Relaxed structures: Cr(110) on ScPO4(100) (zircon structure)

The metal film is strained to fit the substrate, and the learned potential PET-MAD placed it. DFT then relaxed the substrate's upper half and the film's two nearest planes, with the rest of the film rigid.

The interface (48 Cr, 48 O, 12 P and 12 Sc atoms), relaxed in r2SCAN+rVV10:
120
Lattice="5.7897 0 0 0 13.1301 0 0 0 27.6104" pbc="T T F"
O 3.948 0.001 5.501
O 3.288 3.282 5.5
O 3.948 6.566 5.501
O 3.288 9.847 5.5
P 2.901 0 6.591
O 1.878 1.169 6.576
O 5.36 2.115 6.573
P 4.336 3.283 6.59
O 5.359 4.452 6.573
O 1.876 5.397 6.571
P 2.901 6.565 6.591
O 1.878 7.734 6.576
O 5.36 8.68 6.573
P 4.336 9.848 6.59
O 5.359 11.017 6.573
O 1.876 11.962 6.571
Sc 5.697 0 6.744
Sc 1.54 3.284 6.745
Sc 5.697 6.565 6.744
Sc 1.54 9.849 6.745
O 3.431 3.284 7.872
O 3.805 6.563 7.872
O 3.431 9.849 7.872
O 3.805 13.128 7.872
O 0.467 -0.001 8.785
O 0.98 3.283 8.785
O 0.467 6.564 8.785
O 0.98 9.848 8.785
P 1.447 0 9.971
Sc 4.342 0 9.971
O 2.422 1.187 9.971
O 4.815 2.095 9.971
P 0 3.283 9.971
Sc 2.895 3.283 9.971
O 4.815 4.47 9.971
O 2.422 5.378 9.971
P 1.447 6.565 9.971
Sc 4.342 6.565 9.971
O 2.422 7.752 9.971
O 4.815 8.66 9.971
P 0 9.847 9.971
Sc 2.895 9.847 9.971
O 4.815 11.035 9.971
O 2.422 11.943 9.971
O 0.472 -0.001 11.158
O 0.971 3.287 11.161
O 0.475 6.554 11.161
O 0.983 9.852 11.152
O 3.362 3.292 12.031
O 3.869 0.023 12.103
O 3.879 6.514 12.107
O 3.368 9.84 12.085
O 5.313 2.084 13.208
P 4.346 3.271 13.207
O 1.926 7.754 13.199
O 5.372 8.645 13.176
P 4.393 9.822 13.225
O 5.338 11.028 13.222
O 1.928 11.929 13.234
P 2.867 0.003 13.259
O 1.878 1.177 13.279
Sc 1.451 3.275 13.284
O 5.307 4.464 13.256
O 1.91 5.38 13.337
P 2.883 6.567 13.264
Sc 5.787 6.564 13.282
Sc 1.482 9.839 13.296
Sc 5.769 13.119 13.275
O 3.344 3.221 14.37
O 3.799 0.013 14.505
O 3.82 6.651 14.505
O 3.502 9.763 14.485
Cr 3.142 7.88 16.234
Cr 4.564 1.273 16.281
Cr 3.119 3.508 16.337
Cr 4.548 5.649 16.3
Cr 3.137 12.2 16.326
Cr 1.593 1.293 16.352
Cr 0.235 3.481 16.414
Cr 1.607 5.648 16.362
Cr 0.28 7.887 16.35
Cr 1.629 10.047 16.448
Cr 4.54 10.056 16.361
Cr 0.266 12.178 16.388
Cr 0.219 1.276 18.421
Cr 3.12 1.282 18.408
Cr 1.67 3.471 18.436
Cr 4.557 3.473 18.419
Cr 0.221 5.666 18.423
Cr 3.121 5.664 18.41
Cr 1.685 7.847 18.416
Cr 4.571 7.853 18.403
Cr 0.231 10.034 18.448
Cr 3.132 10.033 18.433
Cr 1.682 12.224 18.436
Cr 4.569 12.217 18.422
Cr 1.676 1.281 20.499
Cr 4.571 1.281 20.499
Cr 0.229 3.469 20.499
Cr 3.124 3.469 20.499
Cr 1.676 5.658 20.499
Cr 4.571 5.658 20.499
Cr 0.229 7.846 20.499
Cr 3.124 7.846 20.499
Cr 1.676 10.034 20.499
Cr 4.571 10.034 20.499
Cr 0.229 12.223 20.499
Cr 3.124 12.223 20.499
Cr 0.229 1.281 22.582
Cr 3.124 1.281 22.582
Cr 1.676 3.469 22.582
Cr 4.571 3.469 22.582
Cr 0.229 5.658 22.582
Cr 3.124 5.658 22.582
Cr 1.676 7.846 22.582
Cr 4.571 7.846 22.582
Cr 0.229 10.034 22.582
Cr 3.124 10.034 22.582
Cr 1.676 12.223 22.582
Cr 4.571 12.223 22.582

The substrate's slab alone (48 O, 12 P and 12 Sc atoms), relaxed in r2SCAN+rVV10:
72
Lattice="5.7897 0 0 0 13.1301 0 0 0 27.6104" pbc="T T F"
O 3.948 0.001 5.501
O 3.288 3.282 5.5
O 3.948 6.566 5.501
O 3.288 9.847 5.5
P 2.901 0 6.591
O 1.878 1.169 6.576
O 5.36 2.115 6.573
P 4.336 3.283 6.59
O 5.359 4.452 6.573
O 1.876 5.397 6.571
P 2.901 6.565 6.591
O 1.878 7.734 6.576
O 5.36 8.68 6.573
P 4.336 9.848 6.59
O 5.359 11.017 6.573
O 1.876 11.962 6.571
Sc 5.697 0 6.744
Sc 1.54 3.284 6.745
Sc 5.697 6.565 6.744
Sc 1.54 9.849 6.745
O 3.431 3.284 7.872
O 3.805 6.563 7.872
O 3.431 9.849 7.872
O 3.805 13.128 7.872
O 0.467 -0.001 8.785
O 0.98 3.283 8.785
O 0.467 6.564 8.785
O 0.98 9.848 8.785
P 1.447 0 9.971
Sc 4.342 0 9.971
O 2.422 1.187 9.971
O 4.815 2.095 9.971
P 0 3.283 9.971
Sc 2.895 3.283 9.971
O 4.815 4.47 9.971
O 2.422 5.378 9.971
P 1.447 6.565 9.971
Sc 4.342 6.565 9.971
O 2.422 7.752 9.971
O 4.815 8.66 9.971
P 0 9.847 9.971
Sc 2.895 9.847 9.971
O 4.815 11.035 9.971
O 2.422 11.943 9.971
O 0.466 0 11.157
O 0.981 3.283 11.157
O 0.466 6.565 11.157
O 0.981 9.848 11.157
O 3.432 3.284 12.069
O 3.805 6.562 12.068
O 3.432 9.849 12.069
O 3.805 13.127 12.068
Sc 5.698 -0.001 13.2
Sc 1.543 3.283 13.199
Sc 5.698 6.564 13.2
Sc 1.543 9.848 13.199
P 2.901 -0.001 13.35
O 1.88 1.169 13.364
O 5.36 2.113 13.367
P 4.337 3.282 13.351
O 5.36 4.45 13.369
O 1.876 5.397 13.369
P 2.901 6.564 13.35
O 1.88 7.734 13.364
O 5.36 8.678 13.367
P 4.337 9.847 13.351
O 5.36 11.015 13.369
O 1.876 11.962 13.369
O 3.949 -0.001 14.44
O 3.29 3.28 14.441
O 3.949 6.564 14.44
O 3.29 9.845 14.441

The strained film alone (48 Cr atoms), relaxed in r2SCAN+rVV10:
48
Lattice="5.7897 0 0 0 13.1301 0 0 0 27.6104" pbc="T T F"
Cr 1.735 1.174 16.764
Cr 4.63 1.174 16.764
Cr 0.288 3.362 16.764
Cr 3.183 3.362 16.764
Cr 1.735 5.55 16.764
Cr 4.63 5.55 16.764
Cr 0.288 7.739 16.764
Cr 3.183 7.739 16.764
Cr 1.735 9.927 16.764
Cr 4.63 9.927 16.764
Cr 0.288 12.115 16.764
Cr 3.183 12.115 16.764
Cr 0.288 1.173 18.829
Cr 3.183 1.173 18.829
Cr 1.735 3.362 18.829
Cr 4.63 3.362 18.829
Cr 0.288 5.55 18.829
Cr 3.183 5.55 18.829
Cr 1.735 7.738 18.829
Cr 4.63 7.738 18.829
Cr 0.288 9.927 18.829
Cr 3.183 9.927 18.829
Cr 1.735 12.115 18.829
Cr 4.63 12.115 18.829
Cr 1.735 1.173 20.902
Cr 4.63 1.173 20.902
Cr 0.288 3.362 20.902
Cr 3.183 3.362 20.902
Cr 1.735 5.55 20.902
Cr 4.63 5.55 20.902
Cr 0.288 7.738 20.902
Cr 3.183 7.738 20.902
Cr 1.735 9.927 20.902
Cr 4.63 9.927 20.902
Cr 0.288 12.115 20.902
Cr 3.183 12.115 20.902
Cr 0.288 1.173 22.985
Cr 3.183 1.173 22.985
Cr 1.735 3.362 22.985
Cr 4.63 3.362 22.985
Cr 0.288 5.55 22.985
Cr 3.183 5.55 22.985
Cr 1.735 7.738 22.985
Cr 4.63 7.738 22.985
Cr 0.288 9.927 22.985
Cr 3.183 9.927 22.985
Cr 1.735 12.115 22.985
Cr 4.63 12.115 22.985
